Relaxed point defects in Cu2P2Cl (P21/c)

Each is one defect in a periodic cell, named by the atoms that it adds and removes. Nearby atoms may have rearranged, and its site needn't be the most stable one. Unless it was free, the lattice is the bulk crystal's, which may come from another functional.

One interstitial H atom (Cl16Cu32HP32, charge +1), loosely relaxed in r2SCAN+rVV10:
81
Lattice="7.9158 0 7.3055 1.5846 9.7268 -7.2443 -1.5846 9.7268 7.2443" pbc="T T T"
Cl 1.645 10.766 -4.418
H 0.845 9.769 -3.65
P 4.872 10.341 -2.935
P 3.865 8.705 -1.891
Cu 1.826 12.877 -1.913
Cu 1.889 7.857 -1.8
Cl 0.923 6.157 -0.691
Cl 0.996 11.095 -0.718
Cl 0.947 15.902 -0.693
P 5.436 7.9 -0.612
P 5.436 12.782 -0.605
Cu 2.862 4.909 -0.083
Cu 2.873 9.778 -0.072
Cu 2.862 14.67 -0.059
Cu 6.636 9.694 0.148
P 4.077 6.692 0.683
P 4.079 11.569 0.687
Cl 8.505 8.37 0.787
Cu 1.041 18.644 1.444
P 3.039 3.451 1.728
Cu 1.04 4.272 1.73
P 3.052 8.326 1.737
Cu 1.032 9.107 1.699
P 3.053 13.203 1.737
Cu 1.032 13.979 1.714
P 3.084 18.037 1.753
P 5.658 5.861 1.944
Cu 7.626 11.623 1.869
Cu 7.685 6.581 1.982
P 5.654 10.764 1.963
P 5.695 15.627 1.974
Cl 0.158 6.018 2.907
Cl 0.163 10.856 2.892
Cl 0.148 15.729 2.92
P 4.632 4.247 3.015
P 4.644 9.131 3.009
P 4.649 13.991 3.01
Cu 2.068 7.252 3.546
Cu 2.066 12.115 3.538
Cu 2.076 16.973 3.549
Cu 2.135 2.426 3.586
Cu 5.809 7.328 3.731
Cu 5.869 2.485 3.785
Cu 5.865 12.212 3.776
Cu 5.883 17.08 3.794
P 3.305 5.49 4.301
P 3.287 10.339 4.306
P 3.298 15.201 4.31
Cl 7.781 3.727 4.423
Cl 7.784 13.473 4.393
Cl 7.881 8.704 4.468
P 2.264 8.699 5.345
Cu 0.243 12.76 5.329
P 2.268 3.885 5.379
Cu 0.234 7.951 5.388
P 2.251 13.57 5.35
P 4.875 1.417 5.59
Cu 6.901 5.494 5.577
P 4.897 6.29 5.585
P 4.866 11.15 5.58
Cu 6.909 15.217 5.615
P 4.887 15.994 5.587
Cu 6.903 10.469 5.763
P 3.853 7.922 6.63
Cl -0.648 11.033 6.569
P 3.834 12.773 6.628
Cu 1.289 9.772 7.159
Cu 5.077 4.832 7.4
Cu 5.068 9.694 7.406
Cu 5.073 14.531 7.386
P 2.529 6.696 7.939
P 2.503 11.545 7.931
Cl 7.019 3.59 8.006
Cl 6.994 8.436 7.997
Cl 6.987 13.29 8.028
Cu 6.118 6.709 9.241
P 4.093 10.766 9.216
Cu 6.114 11.537 9.235
P 3.072 9.132 10.268
Cl 6.202 8.614 11.683
Cu 5.312 10.365 12.848

One interstitial H atom (Cl16Cu32HP32, charge -1), loosely relaxed in r2SCAN+rVV10:
81
Lattice="7.9158 0 7.3055 1.5846 9.7268 -7.2443 -1.5846 9.7268 7.2443" pbc="T T T"
Cu 2.639 9.003 -5.614
Cl 1.893 10.757 -4.431
P 4.88 10.313 -2.959
Cu 1.816 7.874 -1.93
P 3.826 8.671 -1.934
Cu 1.773 12.923 -1.832
Cl 0.935 6.126 -0.718
Cl 0.926 11.082 -0.733
P 5.397 7.89 -0.637
P 5.404 12.74 -0.637
Cl 0.991 16.028 -0.489
Cu 2.854 4.882 -0.099
Cu 2.773 9.734 -0.148
Cu 2.877 14.634 -0.078
Cu 6.626 9.665 0.123
P 4.015 11.514 0.613
P 4.057 6.67 0.664
Cl 8.508 8.423 0.809
P 3.044 3.433 1.713
Cu 0.998 4.141 1.668
P 2.995 8.299 1.694
Cu 0.981 9.09 1.653
P 3.066 13.164 1.715
Cu 1.041 13.942 1.694
P 3.075 17.995 1.712
P 5.653 5.878 1.938
P 5.595 10.722 1.867
Cu 7.671 6.657 2.02
P 5.701 15.578 1.962
Cu 7.659 11.518 2.271
Cl 0.224 6.012 2.747
P 4.589 9.111 2.95
Cl 0.137 10.829 2.879
Cl 0.141 15.684 2.911
P 4.628 4.245 2.985
P 4.701 13.915 3.016
Cu 2.073 2.369 3.546
Cu 2.066 7.234 3.533
Cu 2.047 12.099 3.514
Cu 2.079 16.914 3.519
Cu 5.831 7.352 3.744
Cu 5.805 12.122 3.749
Cu 5.853 2.47 3.754
Cu 5.866 17.056 3.758
H 7.361 11.468 3.931
P 3.288 5.461 4.291
P 3.278 10.327 4.289
P 3.325 15.15 4.277
Cl 7.763 3.71 4.432
Cl 7.766 8.522 4.429
Cl 7.908 13.902 4.561
P 2.249 3.823 5.321
Cu 0.249 7.874 5.338
P 2.254 8.67 5.333
Cu 7.001 10.568 5.287
Cu 0.237 12.757 5.318
P 2.251 13.547 5.331
P 4.875 1.385 5.566
Cu 6.888 5.475 5.602
P 4.876 6.248 5.566
P 4.861 11.085 5.574
P 4.862 16.007 5.576
Cu 6.916 15.434 5.789
Cl -0.641 10.999 6.504
P 3.85 7.887 6.611
P 3.836 12.739 6.596
Cu 1.286 9.746 7.147
Cu 5.075 4.768 7.376
Cu 5.067 9.673 7.357
Cu 5.045 14.528 7.374
P 2.549 6.646 7.92
P 2.498 11.531 7.911
Cl 6.959 8.406 7.964
Cl 6.962 13.285 8.045
Cl 6.923 3.449 8.082
Cu 6.121 6.646 9.179
P 4.089 10.731 9.184
Cu 6.096 11.526 9.222
P 3.062 9.097 10.233
Cl 6.212 8.554 11.663
Cu 5.302 10.312 12.842

One interstitial H atom (Cl16Cu32HP32, atomic moments summing to 0.8 μB), relaxed in r2SCAN+rVV10:
81
Lattice="7.9158 0 7.3055 1.5846 9.7268 -7.2443 -1.5846 9.7268 7.2443" pbc="T T T"
Cu 2.627 9.023 -5.615
Cl 1.859 10.779 -4.406
P 4.875 10.322 -2.96
Cu 1.828 7.863 -1.908
P 3.83 8.681 -1.923
Cu 1.773 12.886 -1.852
Cl 0.912 11.049 -0.768
Cl 0.932 6.133 -0.684
P 5.41 7.888 -0.644
P 5.411 12.764 -0.649
Cl 0.984 15.98 -0.6
Cu 2.852 4.897 -0.09
Cu 2.799 9.757 -0.135
Cu 2.868 14.637 -0.085
Cu 6.648 9.652 0.105
P 4.031 11.546 0.61
P 4.073 6.683 0.674
Cl 8.534 8.416 0.777
P 3.038 3.449 1.719
Cu 0.998 4.19 1.696
P 3.024 8.32 1.709
Cu 1.008 9.102 1.663
P 3.048 13.168 1.715
Cu 1.031 13.955 1.684
P 3.065 18.008 1.721
P 5.618 10.724 1.837
P 5.661 5.885 1.949
Cu 7.683 6.662 1.992
P 5.697 15.592 1.963
Cu 7.687 11.464 2.213
Cl 0.191 6.006 2.84
Cl 0.15 10.845 2.876
Cl 0.148 15.693 2.892
P 4.629 4.25 2.99
P 4.619 9.131 2.975
P 4.662 13.939 2.994
Cu 2.067 2.381 3.546
Cu 2.068 7.25 3.534
Cu 2.054 12.107 3.524
Cu 2.068 16.931 3.527
Cu 5.839 7.347 3.747
Cu 5.855 2.476 3.756
Cu 5.889 12.183 3.775
Cu 5.869 17.059 3.763
H 7.255 11.183 3.851
P 3.289 5.472 4.29
P 3.281 10.34 4.294
P 3.313 15.165 4.288
Cl 7.765 3.723 4.423
Cl 7.785 8.489 4.424
Cl 7.804 13.699 4.494
P 2.243 3.838 5.319
Cu 0.244 7.923 5.326
P 2.264 8.691 5.341
Cu 6.944 10.458 5.349
Cu 0.237 12.769 5.313
P 2.251 13.559 5.34
P 4.873 1.396 5.563
Cu 6.896 5.47 5.617
P 4.883 6.255 5.565
P 4.851 11.112 5.601
P 4.878 15.995 5.574
Cu 6.924 15.346 5.735
Cl -0.64 11.021 6.512
P 3.856 7.889 6.615
P 3.829 12.764 6.624
Cu 1.279 9.758 7.152
Cu 5.076 4.789 7.384
Cu 5.076 9.675 7.37
Cu 5.062 14.54 7.39
P 2.534 6.66 7.925
P 2.492 11.54 7.925
Cl 6.971 8.413 7.992
Cl 6.974 13.274 8.022
Cl 6.929 3.467 8.095
Cu 6.126 6.648 9.197
P 4.088 10.737 9.191
Cu 6.099 11.531 9.231
P 3.06 9.102 10.238
Cl 6.198 8.582 11.655
Cu 5.31 10.349 12.828
